Relaxed structures: P63mc CdS(10-10) on I4/mmm La2O2Te(101)

2 cells of CdS(10-10) on 2 of La2O2Te(101), with [1-210] along [010]; the film is strained by +1.3% and −0.9% in the plane and +0.0% along its normal. The learned potential PET-MAD placed the film on the substrate, for up to three pairs of terminations. DFT then relaxed up to 6 Å on each side of the interface, with the rest of the substrate held and the rest of the film rigid, and the same atoms of each slab alone.

The interface (24 Cd, 20 La, 20 O, 24 S and 10 Te atoms), relaxed in r2SCAN+rVV10:
98
Lattice="4.113 0 0 0 13.7021 0 0 0 53.76" pbc="T T F"
La 0 0.404 7.304
La 2.056 7.255 7.304
O 2.056 1.404 7.44
O 0 8.255 7.44
Te 0.001 4.809 8.363
Te 2.057 11.66 8.363
O 0 1.133 9.404
O 2.057 7.984 9.404
La 2.057 2.303 9.655
La 0 9.154 9.655
La 2.056 6.239 11.038
La 0 13.09 11.038
O 2.056 0.578 11.34
O 0 7.429 11.34
Te 0 3.704 12.312
Te 2.057 10.555 12.312
O 2.057 6.821 13.293
O 0 13.672 13.293
La 2.057 1.11 13.652
La 0 7.961 13.652
La 2.057 5.063 14.896
La 0 11.914 14.896
O 0 6.203 15.255
O 2.057 13.055 15.255
Te 0 2.469 16.236
Te 2.057 9.32 16.236
O 2.057 5.586 17.216
O 0 12.437 17.216
La 0 6.726 17.575
La 2.057 13.578 17.575
La 2.057 3.829 18.819
La 0 10.68 18.819
O 0 4.969 19.178
O 2.057 11.82 19.178
Te 0 1.235 20.159
Te 2.057 8.086 20.159
O 2.1 4.328 21.164
O 4.071 11.179 21.164
La 0.04 5.525 21.47
La 2.018 12.376 21.47
La 2.161 2.633 22.835
La 4.011 9.484 22.836
O 0.099 3.795 23.16
O 1.96 10.646 23.161
Te 0.042 0.09 23.977
Te 2.018 6.941 23.977
O 2.26 3.369 25.249
O 3.914 10.221 25.249
La 0.17 4.574 25.325
La 1.89 11.425 25.325
Cd 2.574 1.977 26.961
Cd 3.602 8.829 26.961
S 3.213 6.419 27.436
S 2.965 13.269 27.436
S 0.631 3.077 28.257
S 1.433 9.928 28.257
Cd 1.155 5.61 28.652
Cd 0.911 12.462 28.653
Cd 1.024 2.319 30.69
Cd 1.044 9.169 30.691
S 1.041 6.619 30.922
S 1.026 13.47 30.923
S 3.091 3.114 31.993
Cd 3.09 5.677 31.997
S 3.091 9.965 31.993
Cd 3.09 12.528 31.997
Cd 3.091 2.252 34.377
S 3.091 6.539 34.383
Cd 3.091 9.103 34.377
S 3.091 13.39 34.383
S 1.034 3.114 35.588
Cd 1.033 5.677 35.592
S 1.034 9.965 35.588
Cd 1.033 12.528 35.592
Cd 1.034 2.252 37.972
S 1.034 6.539 37.978
Cd 1.034 9.103 37.972
S 1.034 13.39 37.978
S 3.091 3.114 39.182
Cd 3.09 5.677 39.187
S 3.091 9.965 39.182
Cd 3.09 12.528 39.187
Cd 3.091 2.252 41.567
S 3.091 6.539 41.573
Cd 3.091 9.103 41.567
S 3.091 13.39 41.573
Cd 1.034 5.614 42.703
Cd 1.034 12.465 42.703
S 1.034 3.07 42.805
S 1.034 9.921 42.805
S 1.035 6.455 45.121
S 1.035 13.306 45.121
Cd 1.037 2.203 45.254
Cd 1.037 9.055 45.254
Cd 3.091 5.181 45.748
Cd 3.091 12.032 45.748
S 3.094 2.896 46.498
S 3.094 9.747 46.498

The strained slab of P63mc CdS(10-10) alone (24 Cd and 24 S atoms), relaxed in r2SCAN+rVV10:
48
Lattice="4.113 0 0 0 13.7021 0 0 0 33.6" pbc="T T F"
S 3.095 6.437 7.085
S 3.094 13.288 7.084
Cd 3.098 1.872 7.835
Cd 3.099 8.723 7.836
Cd 1.039 5.737 8.326
Cd 1.038 12.588 8.325
S 1.041 3.137 8.465
S 1.041 9.989 8.466
S 1.039 6.594 10.782
S 1.038 13.445 10.782
Cd 1.039 2.285 10.879
Cd 1.039 9.137 10.879
S 3.095 3.212 12.01
Cd 3.095 5.775 12.015
S 3.095 10.063 12.01
Cd 3.095 12.626 12.015
Cd 3.096 2.35 14.395
S 3.096 6.637 14.401
Cd 3.096 9.201 14.395
S 3.096 13.488 14.401
S 1.039 3.212 15.605
Cd 1.038 5.775 15.61
S 1.039 10.063 15.605
Cd 1.038 12.626 15.61
Cd 1.039 2.35 17.99
S 1.039 6.637 17.995
Cd 1.039 9.201 17.99
S 1.039 13.488 17.995
S 3.095 3.212 19.2
Cd 3.095 5.775 19.204
S 3.095 10.063 19.2
Cd 3.095 12.626 19.204
Cd 3.096 2.35 21.584
S 3.096 6.637 21.59
Cd 3.096 9.201 21.584
S 3.096 13.488 21.59
Cd 1.039 5.712 22.72
Cd 1.039 12.563 22.72
S 1.039 3.168 22.823
S 1.039 10.019 22.823
S 1.04 6.553 25.138
S 1.04 13.404 25.138
Cd 1.042 2.301 25.271
Cd 1.042 9.153 25.271
Cd 3.096 5.279 25.766
Cd 3.096 12.13 25.766
S 3.099 2.994 26.516
S 3.099 9.845 26.516
